Relaxed structures from a DFT study of the reaction In(CH3)3(g) → In(CH3)2* + CH3* (dissociative adsorption; In(CH3)2 goes to the N atom and CH3 to the Al atom) at two bonded surface atoms (bare Al and bare N) on clean AlN(10-10)

They can include metastable forms and reference structures, such as a clean host or a free molecule. Learned potentials proposed many of the starting structures, and made any amorphous part.

A molecule (3 C, 9 H and 1 In atoms), relaxed in r2SCAN+rVV10:
13
pbc="F F F"
In 0.001 -0.012 0
C -0.001 -0.019 -2.17
H 0.014 1.012 -2.53
H 0.88 -0.524 -2.566
H -0.896 -0.498 -2.565
C 1.879 -0.026 1.086
H 2.195 1.004 1.267
H 1.773 -0.517 2.053
H 2.665 -0.522 0.516
C -1.878 0.033 1.083
H -2.207 -0.992 1.27
H -1.769 0.529 2.048
H -2.656 0.533 0.508

A slab (48 Al, 3 C, 25 H, 1 In and 48 N atoms), relaxed in r2SCAN+rVV10 with the first 48 atoms held:
125
Lattice="12.4152 0 0 0 9.9456 0 0 0 25" pbc="T T F"
H 0 4.48 6
H 3.104 4.48 6
H 6.208 4.48 6
H 9.311 4.48 6
H 0 9.453 6
H 3.104 9.453 6
H 6.208 9.453 6
H 9.311 9.453 6
H 0 2.213 6.542
H 3.104 2.213 6.542
H 6.208 2.213 6.542
H 9.311 2.213 6.542
H 0 7.186 6.542
H 3.104 7.186 6.542
H 6.208 7.186 6.542
H 9.311 7.186 6.542
Al 0 0 7.501
Al 3.104 0 7.501
Al 6.208 0 7.501
Al 9.311 0 7.501
N 0 1.898 7.501
N 3.104 1.898 7.501
N 6.208 1.898 7.501
N 9.311 1.898 7.501
Al 0 4.973 7.501
Al 3.104 4.973 7.501
Al 6.208 4.973 7.501
Al 9.311 4.973 7.501
N 0 6.871 7.501
N 3.104 6.871 7.501
N 6.208 6.871 7.501
N 9.311 6.871 7.501
Al 1.552 2.486 8.397
Al 4.656 2.486 8.397
Al 7.76 2.486 8.397
Al 10.863 2.486 8.397
N 1.552 4.385 8.397
N 4.656 4.385 8.397
N 7.76 4.385 8.397
N 10.863 4.385 8.397
Al 1.552 7.459 8.397
Al 4.656 7.459 8.397
Al 7.76 7.459 8.397
Al 10.863 7.459 8.397
N 1.552 9.357 8.397
N 4.656 9.357 8.397
N 7.76 9.357 8.397
N 10.863 9.357 8.397
N 1.559 1.884 10.185
N 4.647 1.87 10.163
N 7.764 1.876 10.171
N 10.864 1.882 10.182
Al 1.559 4.938 10.21
Al 4.639 4.947 10.175
Al 10.86 4.936 10.214
Al 7.768 4.95 10.174
N 1.561 6.847 10.187
N 4.655 6.845 10.174
N 10.86 6.845 10.186
N 7.754 6.852 10.182
Al 1.555 9.913 10.196
Al 4.648 9.908 10.192
Al 7.763 9.911 10.188
Al 10.867 9.911 10.197
Al 6.188 2.451 11.033
Al 9.308 2.482 11.039
N 6.21 4.346 11.021
Al 9.306 7.454 11.049
Al 0.009 2.482 11.05
Al 3.124 2.472 11.082
N 3.122 4.365 11.116
N 9.285 4.371 11.134
N 12.413 4.368 11.11
Al 0.009 7.452 11.053
Al 3.125 7.455 11.09
Al 6.183 7.474 11.061
N -0.001 9.339 11.089
N 3.097 9.34 11.073
N 6.214 9.346 11.057
N 9.314 9.34 11.089
N 6.198 1.858 12.825
Al 6.206 4.954 12.761
N 0.002 1.86 12.886
N 3.122 1.866 12.894
N 9.31 1.876 12.88
N 3.124 6.825 12.901
N 6.205 6.825 12.869
N 9.296 6.823 12.909
N 12.413 6.826 12.898
Al 3.122 9.893 12.941
Al 6.186 9.9 12.915
Al 0.003 4.927 12.99
Al 3.103 4.945 12.97
Al 9.287 4.932 13.012
Al 0.009 9.899 12.96
Al 9.312 9.909 12.951
Al 7.726 2.542 13.486
Al 1.571 2.581 13.528
Al 10.869 2.595 13.527
Al 1.574 7.565 13.525
Al 7.735 7.606 13.493
Al 10.862 7.577 13.529
N 4.727 4.322 13.706
N 1.559 9.318 13.722
N 4.665 9.324 13.663
N 10.86 9.328 13.725
N 7.752 9.351 13.712
Al 4.678 2.415 13.792
N 1.565 4.334 13.758
N 7.648 4.326 13.824
N 10.845 4.344 13.762
Al 4.658 7.529 13.832
In 5.841 4.58 15.457
H 4.547 0.942 15.712
C 4.906 1.982 15.751
C 4.53 7.028 15.791
H 3.873 7.88 16.032
H 5.914 1.874 16.177
H 3.967 6.157 16.157
H 4.29 2.499 16.498
H 5.386 7.187 16.457
C 6.564 4.722 17.443
H 7.233 5.577 17.517
H 7.105 3.809 17.685
H 5.725 4.852 18.122

A slab (48 Al, 3 C, 25 H, 1 In and 48 N atoms), relaxed in r2SCAN+rVV10 with the first 48 atoms held:
125
Lattice="12.4152 0 0 0 9.9456 0 0 0 25" pbc="T T F"
H 0 4.48 6
H 3.104 4.48 6
H 6.208 4.48 6
H 9.311 4.48 6
H 0 9.453 6
H 3.104 9.453 6
H 6.208 9.453 6
H 9.311 9.453 6
H 0 2.213 6.542
H 3.104 2.213 6.542
H 6.208 2.213 6.542
H 9.311 2.213 6.542
H 0 7.186 6.542
H 3.104 7.186 6.542
H 6.208 7.186 6.542
H 9.311 7.186 6.542
Al 0 0 7.501
Al 3.104 0 7.501
Al 6.208 0 7.501
Al 9.311 0 7.501
N 0 1.898 7.501
N 3.104 1.898 7.501
N 6.208 1.898 7.501
N 9.311 1.898 7.501
Al 0 4.973 7.501
Al 3.104 4.973 7.501
Al 6.208 4.973 7.501
Al 9.311 4.973 7.501
N 0 6.871 7.501
N 3.104 6.871 7.501
N 6.208 6.871 7.501
N 9.311 6.871 7.501
Al 1.552 2.486 8.397
Al 4.656 2.486 8.397
Al 7.76 2.486 8.397
Al 10.863 2.486 8.397
N 1.552 4.385 8.397
N 4.656 4.385 8.397
N 7.76 4.385 8.397
N 10.863 4.385 8.397
Al 1.552 7.459 8.397
Al 4.656 7.459 8.397
Al 7.76 7.459 8.397
Al 10.863 7.459 8.397
N 1.552 9.357 8.397
N 4.656 9.357 8.397
N 7.76 9.357 8.397
N 10.863 9.357 8.397
N 1.559 1.884 10.185
N 4.647 1.87 10.163
N 7.764 1.877 10.171
N 10.863 1.882 10.183
Al 1.559 4.938 10.209
Al 4.64 4.947 10.175
Al 7.768 4.95 10.173
Al 10.86 4.936 10.213
N 1.561 6.847 10.187
N 4.655 6.845 10.174
N 10.861 6.845 10.186
N 7.754 6.852 10.182
Al 1.555 9.913 10.196
Al 4.648 9.908 10.192
Al 7.763 9.912 10.188
Al 10.867 9.911 10.197
Al 6.188 2.45 11.035
Al 0.008 2.482 11.05
Al 9.307 2.482 11.04
N 6.21 4.344 11.019
Al 9.307 7.454 11.048
Al 3.124 2.472 11.082
N 3.122 4.365 11.114
N 9.285 4.372 11.133
N 12.413 4.368 11.11
Al 0.009 7.452 11.052
Al 3.124 7.456 11.089
Al 6.184 7.475 11.061
N -0.001 9.34 11.089
N 3.098 9.341 11.074
N 6.214 9.347 11.058
N 9.314 9.341 11.089
N 6.197 1.86 12.83
Al 6.208 4.951 12.757
N 0.001 1.86 12.887
N 3.122 1.866 12.894
N 9.307 1.877 12.882
N 3.124 6.824 12.901
N 6.206 6.823 12.868
N 9.297 6.824 12.907
N 12.413 6.826 12.897
Al 3.123 9.893 12.943
Al 6.186 9.901 12.918
Al 0.002 4.927 12.99
Al 3.101 4.944 12.966
Al 9.288 4.933 13.011
Al 0.009 9.9 12.96
Al 9.311 9.91 12.952
Al 7.724 2.548 13.491
Al 1.571 2.581 13.527
Al 10.868 2.596 13.528
Al 1.573 7.565 13.524
Al 7.736 7.605 13.492
Al 10.862 7.578 13.528
N 4.726 4.324 13.703
N 1.559 9.317 13.723
N 4.666 9.319 13.664
N 7.752 9.349 13.712
N 10.86 9.329 13.725
Al 4.675 2.417 13.799
N 1.564 4.334 13.757
N 7.649 4.332 13.822
N 10.844 4.345 13.763
Al 4.66 7.526 13.825
In 5.82 4.635 15.454
H 4.552 0.938 15.745
C 4.881 1.987 15.756
C 4.519 7.031 15.792
H 3.839 7.879 15.974
H 5.887 1.927 16.196
H 3.956 6.17 16.183
H 4.244 2.511 16.48
H 5.348 7.238 16.478
C 6.563 4.748 17.433
H 7.187 5.635 17.525
H 7.155 3.858 17.635
H 5.73 4.81 18.13

A slab (48 Al, 3 C, 25 H, 1 In and 48 N atoms), relaxed in r2SCAN+rVV10 with the first 48 atoms held:
125
Lattice="12.4152 0 0 0 9.9456 0 0 0 25" pbc="T T F"
H 0 4.48 6
H 3.104 4.48 6
H 6.208 4.48 6
H 9.311 4.48 6
H 0 9.453 6
H 3.104 9.453 6
H 6.208 9.453 6
H 9.311 9.453 6
H 0 2.213 6.542
H 3.104 2.213 6.542
H 6.208 2.213 6.542
H 9.311 2.213 6.542
H 0 7.186 6.542
H 3.104 7.186 6.542
H 6.208 7.186 6.542
H 9.311 7.186 6.542
Al 0 0 7.501
Al 3.104 0 7.501
Al 6.208 0 7.501
Al 9.311 0 7.501
N 0 1.898 7.501
N 3.104 1.898 7.501
N 6.208 1.898 7.501
N 9.311 1.898 7.501
Al 0 4.973 7.501
Al 3.104 4.973 7.501
Al 6.208 4.973 7.501
Al 9.311 4.973 7.501
N 0 6.871 7.501
N 3.104 6.871 7.501
N 6.208 6.871 7.501
N 9.311 6.871 7.501
Al 1.552 2.486 8.397
Al 4.656 2.486 8.397
Al 7.76 2.486 8.397
Al 10.863 2.486 8.397
N 1.552 4.385 8.397
N 4.656 4.385 8.397
N 7.76 4.385 8.397
N 10.863 4.385 8.397
Al 1.552 7.459 8.397
Al 4.656 7.459 8.397
Al 7.76 7.459 8.397
Al 10.863 7.459 8.397
N 1.552 9.357 8.397
N 4.656 9.357 8.397
N 7.76 9.357 8.397
N 10.863 9.357 8.397
N 1.561 1.882 10.185
N 4.655 1.873 10.17
N 7.754 1.881 10.18
N 10.865 1.877 10.18
Al 1.551 4.932 10.194
Al 4.656 4.94 10.186
Al 7.758 4.933 10.195
Al 10.862 4.937 10.2
N 1.552 6.845 10.18
N 4.655 6.849 10.177
N 7.761 6.843 10.175
N 10.861 6.848 10.182
Al 1.552 9.918 10.196
Al 4.656 9.915 10.194
Al 7.76 9.917 10.195
Al 10.863 9.91 10.198
Al 0.005 2.48 11.047
Al 9.308 2.48 11.046
Al 3.103 7.464 11.038
Al 6.214 7.461 11.036
Al 12.414 7.455 11.046
Al 3.128 2.467 11.079
Al 6.188 2.47 11.068
N 0.002 4.366 11.094
N 3.113 4.36 11.082
N 6.196 4.362 11.084
N 9.308 4.366 11.094
Al 9.307 7.453 11.052
N 0.001 9.339 11.088
N 3.102 9.344 11.086
N 6.21 9.341 11.08
N 9.311 9.338 11.088
N 0.003 1.855 12.885
N 3.13 1.875 12.899
N 6.191 1.874 12.872
N 9.313 1.852 12.881
Al 3.084 4.912 12.903
Al 6.22 4.917 12.911
N 0.001 6.824 12.884
N 3.106 6.815 12.879
N 6.213 6.816 12.858
N 9.301 6.824 12.894
Al 6.21 9.923 12.946
Al 0 4.923 12.967
Al 9.305 4.921 12.968
Al 0 9.899 12.96
Al 3.107 9.923 12.958
Al 9.308 9.896 12.96
Al 1.567 2.583 13.521
Al 7.746 2.575 13.514
Al 10.863 2.592 13.525
Al 1.555 7.572 13.516
Al 4.668 7.582 13.478
Al 7.746 7.567 13.547
Al 10.86 7.564 13.527
N 1.562 4.34 13.734
N 7.745 4.329 13.731
N 10.861 4.341 13.736
N 4.646 4.364 13.748
N 1.556 9.319 13.725
N 4.66 9.315 13.7
N 7.753 9.32 13.725
N 10.863 9.314 13.727
Al 4.673 2.468 13.848
H 7.109 5.878 15.666
H 5.292 0.995 15.814
C 4.841 1.994 15.785
In 4.586 4.899 15.825
H 6.024 7.303 15.911
C 6.25 6.274 16.216
H 3.896 1.91 16.33
H 5.508 2.608 16.42
H 2.13 4.015 16.567
C 2.899 4.559 17.11
H 6.482 6.309 17.281
H 2.493 5.518 17.438
H 3.218 3.998 17.988
